Relaxed structures from a DFT study of these cases:
- P in place of one Mo atom 1.1 Å below the Si-terminated tetragonal MoSi2(112) surface
- P in place of one Mo atom 3.1 Å below the Si-terminated tetragonal MoSi2(112) surface
- P in place of one Mo atom 5.0 Å below the Si-terminated tetragonal MoSi2(112) surface

They can include metastable forms, forms that only their symmetry keeps from distorting, and reference structures, such as a clean host or a free molecule. Many lattices were held, and may come from another functional. Learned potentials proposed many of the starting structures, and made any amorphous part.

A slab (19 Mo, 1 P and 48 Si atoms), relaxed in rev-vdW-DF2 with the first 20 atoms held:
68
Lattice="9.0932 0 0 -4.5466 9.0856 0 0 0 24" pbc="T T F"
Si 2.273 3.452 5.5
Si 6.82 3.452 5.5
Si -2.273 7.995 5.5
Si 2.273 7.995 5.5
Si 0 2.289 6.172
Si 4.546 2.289 6.172
Si 0 6.832 6.172
Si 4.546 6.832 6.172
Mo 2.273 1.168 6.82
Mo 6.82 1.168 6.82
Mo -2.273 5.711 6.82
Mo 2.273 5.711 6.82
Si 0 0.047 7.468
Si 4.546 0.047 7.468
Si 0 4.59 7.468
Si 4.546 4.59 7.468
Si 2.273 3.426 8.141
Si 6.82 3.426 8.141
Si -2.273 7.969 8.141
Si 2.273 7.969 8.141
Mo 0.004 2.294 8.8
Mo 4.544 2.294 8.794
Mo -0.004 6.838 8.794
Mo 4.55 6.839 8.796
Si 2.271 1.159 9.4
Si 6.821 1.165 9.403
Si -2.276 5.702 9.415
Si 2.276 5.712 9.402
Si -0.002 0.006 10.104
Si 4.552 0.006 10.089
Si 0 4.55 10.098
Si 4.546 4.552 10.101
Mo 6.82 3.421 10.749
Mo 2.279 7.972 10.747
Mo 2.267 3.426 10.76
Mo -2.275 7.951 10.76
Si -0.01 2.298 11.434
Si 4.548 2.298 11.409
Si 0.008 6.831 11.418
Si 4.548 6.837 11.445
Si 2.255 1.159 12.071
Si 6.824 1.171 12.101
Si -2.278 5.635 12.104
Si 2.29 5.699 12.076
Mo 4.549 0.02 12.687
Mo 4.527 4.532 12.725
Mo 0.012 4.563 12.719
Mo -4.543 9.084 12.737
Si -2.234 8.032 13.233
Si 2.249 3.379 13.341
Si 6.838 3.471 13.341
Si 2.256 7.966 13.309
Si 4.491 2.237 14.09
Si 0.019 6.831 14.11
Si -0.04 2.303 14.198
Si 4.617 6.771 14.213
Mo 2.252 1.065 14.634
Mo 6.779 1.203 14.648
Mo 2.3 5.68 14.607
Si 0.175 4.542 15.338
Si -0.036 9.068 15.308
Si 0.014 0.105 15.385
Si 4.335 4.467 15.366
Si -2.337 7.135 15.402
Si 2.483 7.933 15.744
Si 2.2 3.261 15.843
Si 6.396 3.46 15.865
P -1.517 5.244 16.655

A slab (19 Mo, 1 P and 48 Si atoms), relaxed in rev-vdW-DF2 with the first 20 atoms held:
68
Lattice="9.0932 0 0 -4.5466 9.0856 0 0 0 24" pbc="T T F"
Si 2.273 3.452 5.5
Si 6.82 3.452 5.5
Si -2.273 7.995 5.5
Si 2.273 7.995 5.5
Si 0 2.289 6.172
Si 4.546 2.289 6.172
Si 0 6.832 6.172
Si 4.546 6.832 6.172
Mo 2.273 1.168 6.82
Mo 6.82 1.168 6.82
Mo -2.273 5.711 6.82
Mo 2.273 5.711 6.82
Si 0 0.047 7.468
Si 4.546 0.047 7.468
Si 0 4.59 7.468
Si 4.546 4.59 7.468
Si 2.273 3.426 8.141
Si 6.82 3.426 8.141
Si -2.273 7.969 8.141
Si 2.273 7.969 8.141
Mo 0.003 2.294 8.793
Mo 4.544 2.294 8.801
Mo -0.003 6.839 8.797
Mo 4.55 6.839 8.794
Si 2.275 1.158 9.399
Si 6.819 1.165 9.402
Si -2.271 5.702 9.413
Si 2.272 5.713 9.402
Si 4.549 0.007 10.105
Si 9.088 0.007 10.088
Si 0.001 4.553 10.1
Si 4.549 4.55 10.097
Mo 6.819 3.421 10.748
Mo 2.267 7.973 10.749
Mo 2.28 3.427 10.76
Mo -2.272 7.952 10.761
Si -0.004 2.299 11.408
Si 4.555 2.298 11.432
Si -0.003 6.838 11.446
Si 4.538 6.831 11.415
Si 2.292 1.161 12.07
Si 6.811 1.173 12.103
Si -2.269 5.637 12.099
Si 2.257 5.7 12.076
Mo -0.003 0.021 12.685
Mo 4.54 0 12.741
Mo 0.02 4.532 12.722
Mo 4.535 4.565 12.72
Si -2.321 8.033 13.236
Si 2.295 3.381 13.341
Si 6.804 3.476 13.347
Si 2.293 7.967 13.315
Si 0.049 2.232 14.078
Si 4.525 6.83 14.105
Si 4.585 2.305 14.197
Si -0.069 6.771 14.209
Mo 2.287 1.071 14.634
Mo 6.857 1.2 14.648
Mo 2.248 5.676 14.607
Si 4.386 4.555 15.335
Si -4.519 9.067 15.305
Si 4.526 0.109 15.391
Si 0.21 4.461 15.352
Si -2.205 7.134 15.404
Si 2.383 3.265 15.846
Si 2.036 7.926 15.751
Si 7.244 3.451 15.872
P 6.072 5.24 16.666

A slab (19 Mo, 1 P and 48 Si atoms), relaxed in rev-vdW-DF2 with the first 20 atoms held:
68
Lattice="9.0932 0 0 -4.5466 9.0856 0 0 0 24" pbc="T T F"
Si 2.273 3.452 5.5
Si 6.82 3.452 5.5
Si -2.273 7.995 5.5
Si 2.273 7.995 5.5
Si 0 2.289 6.172
Si 4.546 2.289 6.172
Si 0 6.832 6.172
Si 4.546 6.832 6.172
Mo 2.273 1.168 6.82
Mo 6.82 1.168 6.82
Mo -2.273 5.711 6.82
Mo 2.273 5.711 6.82
Si 0 0.047 7.468
Si 4.546 0.047 7.468
Si 0 4.59 7.468
Si 4.546 4.59 7.468
Si 2.273 3.426 8.141
Si 6.82 3.426 8.141
Si -2.273 7.969 8.141
Si 2.273 7.969 8.141
Mo 0.001 2.294 8.794
Mo 4.546 2.296 8.793
Mo -0.001 6.837 8.82
Mo 4.548 6.833 8.787
Si 2.278 1.158 9.401
Si 6.816 1.155 9.398
Si -2.284 5.696 9.397
Si 2.283 5.698 9.401
Si 4.551 0.022 10.108
Si 0.001 4.535 10.1
Si 4.545 4.557 10.109
Si 0 0.012 10.176
Mo 6.816 3.41 10.747
Mo 2.276 3.411 10.76
Mo -2.281 7.961 10.752
Mo 2.282 7.959 10.756
Si 0.006 2.302 11.41
Si 4.55 2.289 11.432
Si 0.004 6.837 11.422
Si 4.544 6.874 11.414
Si 2.193 1.093 12.093
Si 6.941 1.085 12.074
Si -2.283 5.682 12.071
Si 2.278 5.688 12.081
Mo 4.551 0.006 12.705
Mo -0.005 4.548 12.691
Mo 4.543 4.6 12.724
Si 2.265 3.386 13.327
Si 6.824 3.392 13.285
Si -2.23 7.96 13.279
Si 2.242 7.963 13.328
Si 4.534 2.27 14.101
Si -0.001 6.817 14.096
Si -0.001 2.362 14.216
Si 4.525 6.738 14.407
Mo 2.275 1.062 14.625
Mo 6.83 1.109 14.602
Mo 2.24 5.643 14.622
Mo -2.272 5.667 14.631
P -4.525 9.056 15.032
Si 4.596 0.088 15.311
Si 4.49 4.493 15.331
Si -0.026 4.551 15.303
Si 6.679 3.313 15.773
Si -1.989 7.867 15.791
Si 2.126 3.312 15.863
Si 2.061 7.817 15.937
Si 8.027 0.295 17.007

A slab (19 Mo, 1 P and 48 Si atoms), relaxed in rev-vdW-DF2 with the first 20 atoms held:
68
Lattice="9.0932 0 0 -4.5466 9.0856 0 0 0 24" pbc="T T F"
Si 2.273 3.452 5.5
Si 6.82 3.452 5.5
Si -2.273 7.995 5.5
Si 2.273 7.995 5.5
Si 0 2.289 6.172
Si 4.546 2.289 6.172
Si 0 6.832 6.172
Si 4.546 6.832 6.172
Mo 2.273 1.168 6.82
Mo 6.82 1.168 6.82
Mo -2.273 5.711 6.82
Mo 2.273 5.711 6.82
Si 0 0.047 7.468
Si 4.546 0.047 7.468
Si 0 4.59 7.468
Si 4.546 4.59 7.468
Si 2.273 3.426 8.141
Si 6.82 3.426 8.141
Si -2.273 7.969 8.141
Si 2.273 7.969 8.141
Mo -0.002 2.295 8.788
Mo 4.547 2.299 8.788
Mo 0.002 6.836 8.816
Mo 4.547 6.833 8.785
Si 2.279 1.157 9.393
Si 6.816 1.158 9.402
Si -2.285 5.695 9.402
Si 2.284 5.697 9.401
Si 4.547 0.024 10.105
Si 0.001 4.534 10.099
Si 4.545 4.558 10.112
Si 0.003 0.011 10.18
Mo 2.269 3.413 10.748
Mo -2.278 7.954 10.743
Mo 2.281 7.959 10.746
Mo 6.817 3.415 10.759
Si -0.003 2.303 11.404
Si 4.543 2.3 11.44
Si -0.001 6.836 11.421
Si 4.55 6.875 11.422
Si 2.177 1.091 12.035
Si 6.893 1.096 12.096
Si -2.282 5.693 12.09
Si 2.28 5.68 12.086
Mo 4.552 0.004 12.692
Mo -0.004 4.542 12.703
Mo 4.544 4.594 12.73
Si 2.279 3.396 13.344
Si 6.819 3.403 13.321
Si -2.279 7.967 13.315
Si 2.252 7.95 13.275
Si -0.017 2.317 14.133
Si 4.507 2.28 14.1
Si -0.019 6.823 14.081
Mo 2.252 1.086 14.516
Si 4.564 6.773 14.462
Mo 6.809 1.07 14.635
Mo -2.264 5.671 14.64
Mo 2.248 5.665 14.641
P 9.055 0.034 15.129
Si 4.492 0.127 15.29
Si 4.451 4.506 15.349
Si -0.05 4.565 15.301
Si 6.568 3.325 15.804
Si 1.985 7.865 15.754
Si -2.041 7.945 15.936
Si 1.733 3.075 15.986
Si 1.141 0.583 17.022

A slab (19 Mo, 1 P and 48 Si atoms), relaxed in rev-vdW-DF2 with the first 20 atoms held:
68
Lattice="9.0932 0 0 -4.5466 9.0856 0 0 0 24" pbc="T T F"
Si 2.273 3.452 5.5
Si 6.82 3.452 5.5
Si -2.273 7.995 5.5
Si 2.273 7.995 5.5
Si 0 2.289 6.172
Si 4.546 2.289 6.172
Si 0 6.832 6.172
Si 4.546 6.832 6.172
Mo 2.273 1.168 6.82
Mo 6.82 1.168 6.82
Mo -2.273 5.711 6.82
Mo 2.273 5.711 6.82
Si 0 0.047 7.468
Si 4.546 0.047 7.468
Si 0 4.59 7.468
Si 4.546 4.59 7.468
Si 2.273 3.426 8.141
Si 6.82 3.426 8.141
Si -2.273 7.969 8.141
Si 2.273 7.969 8.141
Mo -0.001 2.276 8.844
Mo 4.543 2.291 8.819
Mo 4.538 6.824 8.815
Mo 0.014 6.85 8.863
Si 2.287 1.163 9.402
Si 6.808 1.168 9.391
Si -2.279 5.701 9.403
Si 2.272 5.706 9.417
Si -4.478 9.045 9.994
Si 4.537 0.012 10.111
Si 4.536 4.542 10.099
Si -0.019 4.559 10.108
Mo 2.248 3.408 10.781
Mo 6.787 3.431 10.757
Mo -2.273 7.953 10.78
Mo 2.343 8 10.85
Si 4.439 2.336 11.43
Si -0.036 2.375 11.418
Si 4.596 6.77 11.382
Si -0.012 6.817 11.479
Si 6.543 1.277 12.026
Si 2.279 1.099 12.116
Si -2.258 5.663 12.12
Si 2.28 5.657 12.115
P 8.479 0.227 12.457
Mo 4.537 0.006 12.71
Mo 0.008 4.511 12.744
Mo 4.553 4.572 12.736
Si 2.266 3.384 13.395
Si 6.836 3.413 13.385
Si 1.998 7.824 13.408
Si -2.254 7.93 13.353
Si 4.554 2.286 14.182
Si -0.039 6.833 14.345
Si 4.583 6.646 14.388
Si 0.035 2.437 14.465
Mo 2.326 1.096 14.641
Mo 6.835 1.092 14.553
Mo -2.251 5.63 14.671
Mo 2.26 5.622 14.665
Si -4.417 9.053 14.718
Si 4.614 0.037 15.351
Si 4.571 4.446 15.367
Si 0.01 4.602 15.416
Si 2.752 7.914 15.799
Si 6.852 3.262 15.949
Si -2.062 7.91 15.916
Si 2.271 3.328 15.968

A slab (19 Mo, 1 P and 48 Si atoms), relaxed in rev-vdW-DF2 with the first 20 atoms held:
68
Lattice="9.0932 0 0 -4.5466 9.0856 0 0 0 24" pbc="T T F"
Si 2.273 3.452 5.5
Si 6.82 3.452 5.5
Si -2.273 7.995 5.5
Si 2.273 7.995 5.5
Si 0 2.289 6.172
Si 4.546 2.289 6.172
Si 0 6.832 6.172
Si 4.546 6.832 6.172
Mo 2.273 1.168 6.82
Mo 6.82 1.168 6.82
Mo -2.273 5.711 6.82
Mo 2.273 5.711 6.82
Si 0 0.047 7.468
Si 4.546 0.047 7.468
Si 0 4.59 7.468
Si 4.546 4.59 7.468
Si 2.273 3.426 8.141
Si 6.82 3.426 8.141
Si -2.273 7.969 8.141
Si 2.273 7.969 8.141
Mo 0.014 2.275 8.816
Mo 4.561 2.303 8.807
Mo -0.004 6.823 8.798
Mo 4.52 6.845 8.887
Si 2.235 5.64 9.33
Si 2.354 1.16 9.401
Si 6.812 1.176 9.378
Si -2.249 5.69 9.424
Si 0.18 0.063 10.07
Si 0.016 4.545 10.107
Si 4.575 4.527 10.119
Si 0.147 9.049 10.12
Mo 2.296 3.431 10.752
Mo 6.85 3.399 10.762
Mo -2.248 7.947 10.762
P 2.879 7.66 10.931
Si 4.563 2.273 11.447
Si 0.025 6.87 11.429
Si 0.017 2.283 11.452
Si 4.822 6.704 11.562
Si 2.305 1.114 12.07
Si 6.816 1.142 12.128
Si -2.147 5.62 12.123
Si 2.377 5.588 12.165
Mo 0.075 4.549 12.706
Mo 4.627 4.498 12.749
Mo 4.531 9.03 12.663
Mo 0.026 9.079 12.722
Si 2.331 3.354 13.361
Si 6.876 3.368 13.355
Si -2.218 7.898 13.353
Si 2.239 7.949 13.487
Si 0.044 2.272 14.243
Si 4.59 2.262 14.252
Si 0.026 6.806 14.3
Si 4.587 6.797 14.288
Mo 2.302 1.065 14.612
Mo 2.316 5.628 14.65
Mo 6.866 1.105 14.663
Mo -2.223 5.616 14.671
Si 0.06 4.505 15.331
Si 0.04 9.058 15.344
Si 4.558 9.056 15.302
Si 4.578 4.505 15.358
Si 2.311 3.294 15.887
Si 6.872 3.308 15.873
Si -2.324 7.856 15.879
Si 2.28 7.853 15.989

A slab (19 Mo, 1 P and 48 Si atoms), relaxed in rev-vdW-DF2 with the first 20 atoms held:
68
Lattice="9.0932 0 0 -4.5466 9.0856 0 0 0 24" pbc="T T F"
Si 2.273 3.452 5.5
Si 6.82 3.452 5.5
Si -2.273 7.995 5.5
Si 2.273 7.995 5.5
Si 0 2.289 6.172
Si 4.546 2.289 6.172
Si 0 6.832 6.172
Si 4.546 6.832 6.172
Mo 2.273 1.168 6.82
Mo 6.82 1.168 6.82
Mo -2.273 5.711 6.82
Mo 2.273 5.711 6.82
Si 0 0.047 7.468
Si 4.546 0.047 7.468
Si 0 4.59 7.468
Si 4.546 4.59 7.468
Si 2.273 3.426 8.141
Si 6.82 3.426 8.141
Si -2.273 7.969 8.141
Si 2.273 7.969 8.141
Mo 0.032 2.307 8.801
Mo 4.577 2.265 8.836
Mo -0.011 6.826 8.818
Mo 4.509 6.86 8.873
Si 2.357 1.186 9.393
Si 6.875 1.231 9.36
Si -2.27 5.691 9.433
Si 2.231 5.656 9.374
Si 0.244 0.12 10.038
Si -0.02 4.547 10.126
Si 4.524 4.541 10.122
Si -0.016 9.037 10.146
P 2.843 8.23 10.643
Mo 2.266 3.421 10.76
Mo 6.8 3.388 10.777
Mo -2.282 7.944 10.762
Si -0.015 2.292 11.463
Si 4.52 2.279 11.466
Si 0.1 6.849 11.458
Si 4.689 6.762 11.519
Si 2.255 1.117 12.085
Si -2.222 5.649 12.115
Si 6.743 1.176 12.195
Si 2.232 5.64 12.167
Mo -0.018 4.507 12.74
Mo 4.525 4.541 12.734
Mo 4.472 9.041 12.651
Mo -0.041 9.079 12.741
Si 2.249 3.373 13.34
Si 6.79 3.392 13.379
Si -2.28 7.894 13.358
Si 2.192 7.89 13.379
Si -0.034 2.279 14.28
Si 4.525 2.259 14.258
Si -0.047 6.798 14.309
Si 4.501 6.793 14.283
Mo 2.222 1.061 14.62
Mo 6.787 1.08 14.675
Mo -2.305 5.615 14.666
Mo 2.236 5.588 14.702
Si 4.48 9.046 15.289
Si -0.017 4.502 15.367
Si 4.54 4.498 15.354
Si -0.055 9.051 15.357
Si 2.358 3.268 15.851
Si 6.88 3.292 15.892
Si -2.441 7.846 15.89
Si 2.141 7.831 15.89
